Relaxed structures: P63mc InN(0001)B on Fm-3m SrF2(111)

4 cells of InN(0001)B on 3 of SrF2(111), with [2-1-10] along [1-21]; the film is strained by −0.1% and −0.1% in the plane and +0.1% along its normal. The learned potential PET-MAD placed the film on the substrate, for up to three pairs of terminations. DFT then relaxed up to 6 Å on each side of the interface, with the rest of the substrate held and the rest of the film rigid, and the same atoms of each slab alone.

The interface (36 F, 32 In, 32 N and 18 Sr atoms), relaxed in r2SCAN+rVV10:
118
Lattice="0 7.0715 0 -6.1241 -3.5358 0 0 0 56" pbc="T T F"
F -6.12 -3.534 6.884
F -4.078 0.002 6.884
F -2.037 3.538 6.884
Sr -6.122 1.178 7.699
Sr -2.039 1.178 7.699
Sr -4.081 4.714 7.699
F -6.12 -1.179 8.538
F -4.079 2.357 8.538
F -2.038 5.893 8.538
F -4.081 -2.356 10.176
F -6.123 1.18 10.176
F -2.04 1.18 10.176
Sr -2.043 -1.178 11.015
Sr -4.085 2.357 11.015
Sr -0.002 2.357 11.015
F -4.083 0 11.852
F 0 0 11.852
F -2.041 3.536 11.852
F -2.041 -1.179 13.519
F -4.083 2.357 13.519
F 0 2.357 13.519
Sr -4.083 0 14.352
Sr 0 0 14.352
Sr -2.041 3.536 14.352
F -4.083 -2.357 15.185
F -2.041 1.179 15.185
F 0 4.714 15.185
F -4.083 0 16.852
F 0 0 16.852
F -2.041 3.536 16.852
Sr -4.083 -2.357 17.686
Sr -2.041 1.179 17.686
Sr 0 4.714 17.686
F -2.041 -1.179 18.519
F -4.083 2.357 18.519
F 0 2.357 18.519
F -4.083 -2.357 20.186
F -2.041 1.179 20.186
F 0 4.714 20.186
Sr -2.04 -1.149 21.013
Sr -4.054 2.345 21.013
Sr -0.022 2.341 21.014
F -4.153 -0.039 21.827
F -6.049 3.493 21.828
F -2.034 3.621 21.827
F -2.019 -0.878 23.543
F -3.817 2.205 23.542
F -0.25 2.219 23.546
Sr -4.239 -0.09 24.293
Sr -5.941 3.438 24.293
Sr -2.023 3.737 24.293
F -4.069 4.719 24.583
F -6.109 1.183 24.729
N -4.986 -0.516 26.911
N -5.155 2.993 26.909
N -1.993 4.629 26.91
F -2 1.192 26.957
In -6.088 1.19 27.538
In -5.892 -2.262 27.659
In -3.045 -0.782 27.661
In -3.192 3.081 27.662
N -6.088 -2.319 29.797
N -2.992 -0.58 29.799
N -6.082 1.192 29.776
N -3.037 2.939 29.799
In -5.054 -0.543 30.485
In -1.997 1.192 30.493
In -5.092 2.949 30.486
In -1.973 4.706 30.486
N -5.06 -0.576 32.65
N -1.998 1.192 32.65
N -5.06 2.959 32.65
N -1.998 4.727 32.65
In -6.081 -2.343 33.349
In -3.019 -0.575 33.349
In -6.081 1.192 33.349
In -3.019 2.96 33.349
N -6.08 -2.343 35.515
N -3.018 -0.575 35.515
N -6.08 1.193 35.515
N -3.018 2.961 35.515
In -5.059 -0.575 36.213
In -1.997 1.193 36.213
In -5.059 2.961 36.213
In -1.997 4.729 36.213
N -5.06 -0.576 38.379
N -1.998 1.192 38.379
N -5.06 2.959 38.379
N -1.998 4.727 38.379
In -6.081 -2.343 39.077
In -3.019 -0.575 39.077
In -6.081 1.192 39.077
In -3.019 2.96 39.077
N -6.08 -2.343 41.243
N -3.018 -0.575 41.243
N -6.08 1.193 41.243
N -3.018 2.961 41.243
In -5.059 -0.575 41.941
In -1.997 1.193 41.941
In -5.059 2.961 41.941
In -1.997 4.729 41.941
N -5.032 -0.528 44.098
N -2.056 1.193 44.098
N -5.032 2.911 44.099
N -1.999 4.728 44.248
In -6.082 -2.344 44.52
In -3.036 -0.547 44.865
In -6.048 1.192 44.864
In -3.036 2.932 44.865
N -6.075 -2.348 46.559
N -3.048 -0.527 47.169
N -6.019 1.19 47.169
N -3.046 2.905 47.17
In -1.996 4.726 47.398
In -5.167 -0.766 47.748
In -1.778 1.188 47.748
In -5.167 3.146 47.749
N -6.083 -2.343 49.106

The strained slab of P63mc InN(0001)B alone (32 In and 32 N atoms), relaxed in r2SCAN+rVV10:
64
Lattice="0 7.0715 0 -6.1241 -3.5358 0 0 0 35.84" pbc="T T F"
N -5.062 -0.539 6.905
N -5.061 2.94 6.909
N -1.949 4.736 6.907
In -5.88 -2.335 7.486
In -3.097 -0.73 7.487
In -6.064 1.2 7.455
In -3.096 3.129 7.487
N -6.084 -2.334 9.661
N -2.993 -0.55 9.66
N -6.064 1.201 9.692
N -2.993 2.952 9.661
In -5.053 -0.55 10.328
In -5.053 2.952 10.327
In -1.963 4.737 10.327
In -1.982 1.201 10.351
N -5.044 -0.567 12.507
N -1.982 1.201 12.507
N -5.044 2.969 12.507
N -1.982 4.737 12.507
In -6.064 -2.334 13.205
In -3.002 -0.566 13.205
In -6.064 1.202 13.205
In -3.002 2.97 13.205
N -6.064 -2.333 15.371
N -3.002 -0.566 15.371
N -6.064 1.202 15.371
N -3.002 2.97 15.371
In -5.043 -0.566 16.07
In -1.981 1.202 16.07
In -5.043 2.97 16.07
In -1.981 4.738 16.07
N -5.044 -0.567 18.235
N -1.982 1.201 18.235
N -5.044 2.969 18.235
N -1.982 4.737 18.235
In -6.064 -2.334 18.934
In -3.002 -0.566 18.934
In -6.064 1.202 18.934
In -3.002 2.97 18.934
N -6.064 -2.333 21.1
N -3.002 -0.566 21.1
N -6.064 1.202 21.1
N -3.002 2.97 21.1
In -5.043 -0.566 21.798
In -1.981 1.202 21.798
In -5.043 2.97 21.798
In -1.981 4.738 21.798
N -5.016 -0.519 23.955
N -2.039 1.202 23.954
N -5.015 2.921 23.955
N -1.982 4.737 24.105
In -6.065 -2.335 24.376
In -3.02 -0.537 24.722
In -6.031 1.202 24.721
In -3.02 2.941 24.722
N -6.058 -2.339 26.416
N -3.032 -0.517 27.026
N -6.002 1.2 27.026
N -3.03 2.914 27.027
In -1.98 4.735 27.255
In -5.15 -0.756 27.605
In -1.761 1.198 27.605
In -5.151 3.156 27.606
N -6.067 -2.333 28.963

The interface (36 F, 32 In, 32 N and 18 Sr atoms), relaxed in r2SCAN+rVV10:
118
Lattice="0 7.0715 0 -6.1241 -3.5358 0 0 0 56" pbc="T T F"
F -6.12 -3.534 6.995
F -4.078 0.002 6.995
F -2.037 3.538 6.995
Sr -6.122 1.178 7.81
Sr -2.039 1.178 7.81
Sr -4.081 4.714 7.81
F -6.12 -1.179 8.649
F -4.079 2.357 8.649
F -2.038 5.893 8.649
F -4.081 -2.356 10.287
F -6.123 1.18 10.287
F -2.04 1.18 10.287
Sr -2.043 -1.178 11.126
Sr -4.085 2.357 11.126
Sr -0.002 2.357 11.126
F -4.083 0 11.963
F 0 0 11.963
F -2.041 3.536 11.963
F -2.041 -1.179 13.63
F -4.083 2.357 13.63
F 0 2.357 13.63
Sr -4.083 0 14.463
Sr 0 0 14.463
Sr -2.041 3.536 14.463
F -4.083 -2.357 15.296
F -2.041 1.179 15.296
F 0 4.714 15.296
F -4.083 0 16.963
F 0 0 16.963
F -2.041 3.536 16.963
Sr -4.083 -2.357 17.797
Sr -2.041 1.179 17.797
Sr 0 4.714 17.797
F -2.041 -1.179 18.63
F -4.083 2.357 18.63
F 0 2.357 18.63
F -4.083 -2.357 20.297
F -2.041 1.179 20.297
F 0 4.714 20.297
Sr -6.109 -1.188 21.129
Sr -4.081 2.362 21.133
Sr -2.045 5.888 21.132
F -4.079 0.025 21.979
F -2.007 3.517 21.964
F -0.018 7.051 21.977
F -6.037 -1.241 23.614
F -4.056 2.418 23.615
F -2.097 5.855 23.614
Sr -1.935 3.47 24.428
Sr -4.062 0.074 24.462
Sr -0.058 7.017 24.463
F -6.112 1.168 25.064
F -2.02 1.166 25.169
F -4.042 4.686 25.283
In -3.882 4.55 27.43
N -5.777 -2.541 28.5
N -2.931 -0.883 28.505
N -2.92 2.907 28.495
N -5.907 0.998 28.574
In -1.834 1.006 28.893
In -4.962 -0.663 29.391
In -4.951 2.66 29.38
In -1.703 4.547 29.378
N -1.825 0.999 31.201
N -4.886 -0.775 31.523
N -4.883 2.766 31.516
N -1.824 4.535 31.514
In -5.949 -2.542 32.117
In -2.823 -0.734 32.116
In -2.821 2.73 32.116
In -5.906 0.997 32.177
N -5.899 -2.544 34.296
N -2.837 -0.776 34.296
N -5.899 0.992 34.296
N -2.837 2.76 34.296
In -4.878 -0.776 34.995
In -1.816 0.992 34.995
In -4.878 2.76 34.995
In -1.816 4.528 34.995
N -4.879 -0.777 37.16
N -1.817 0.991 37.16
N -4.879 2.759 37.16
N -1.817 4.527 37.16
In -5.899 -2.544 37.859
In -2.837 -0.776 37.859
In -5.899 0.992 37.859
In -2.837 2.76 37.859
N -5.899 -2.544 40.025
N -2.837 -0.776 40.025
N -5.899 0.992 40.025
N -2.837 2.76 40.025
In -4.878 -0.776 40.723
In -1.816 0.992 40.723
In -4.878 2.76 40.723
In -1.816 4.528 40.723
N -4.879 -0.777 42.889
N -1.817 0.991 42.889
N -4.879 2.759 42.889
N -1.817 4.527 42.889
In -5.899 -2.544 43.587
In -2.837 -0.776 43.587
In -5.899 0.992 43.587
In -2.837 2.76 43.587
N -2.838 2.758 45.72
N -5.904 -2.553 45.766
N -2.828 -0.775 45.764
N -5.905 1 45.765
In -4.879 -0.776 46.343
In -1.838 1.029 46.471
In -4.835 2.759 46.472
In -1.84 4.489 46.473
N -4.879 -0.777 48.624
N -1.839 1.033 48.628
N -4.833 2.757 48.628
N -1.843 4.487 48.63
In -5.929 -2.597 48.946
In -2.778 -0.774 48.949
In -5.932 1.044 48.945

The strained slab of P63mc InN(0001)B alone (32 In and 32 N atoms), relaxed in r2SCAN+rVV10:
64
Lattice="0 7.0715 0 -6.1241 -3.5358 0 0 0 34.56" pbc="T T F"
In -3.82 4.504 6.462
N -5.713 -2.567 7.634
N -2.874 -0.928 7.633
N -2.874 2.865 7.633
N -5.861 0.969 7.741
In -1.779 0.968 7.999
In -4.897 -0.701 8.482
In -4.897 2.638 8.482
In -1.665 4.504 8.482
N -1.778 0.969 10.315
N -4.837 -0.805 10.626
N -4.837 2.742 10.626
N -1.785 4.504 10.626
In -5.902 -2.567 11.216
In -2.779 -0.764 11.216
In -2.779 2.701 11.216
In -5.861 0.969 11.264
N -5.861 -2.566 13.394
N -2.799 -0.798 13.394
N -5.861 0.97 13.394
N -2.799 2.738 13.394
In -4.84 -0.797 14.093
In -1.778 0.97 14.093
In -4.84 2.738 14.093
In -1.778 4.506 14.093
N -4.841 -0.799 16.258
N -1.779 0.969 16.258
N -4.841 2.737 16.258
N -1.779 4.505 16.258
In -5.861 -2.566 16.957
In -2.799 -0.798 16.957
In -5.861 0.97 16.957
In -2.799 2.738 16.957
N -5.861 -2.566 19.123
N -2.799 -0.798 19.123
N -5.861 0.97 19.123
N -2.799 2.738 19.123
In -4.84 -0.797 19.821
In -1.778 0.97 19.821
In -4.84 2.738 19.821
In -1.778 4.506 19.821
N -4.841 -0.799 21.987
N -1.779 0.969 21.987
N -4.841 2.737 21.987
N -1.779 4.505 21.987
In -5.861 -2.566 22.685
In -2.799 -0.798 22.685
In -5.861 0.97 22.685
In -2.799 2.738 22.685
N -2.8 2.737 24.818
N -5.866 -2.575 24.864
N -2.79 -0.797 24.863
N -5.867 0.979 24.863
In -4.841 -0.798 25.441
In -1.8 1.008 25.569
In -4.797 2.737 25.57
In -1.802 4.467 25.571
N -4.841 -0.799 27.723
N -1.801 1.011 27.726
N -4.795 2.736 27.727
N -1.805 4.465 27.728
In -5.89 -2.619 28.044
In -2.74 -0.796 28.047
In -5.894 1.022 28.043
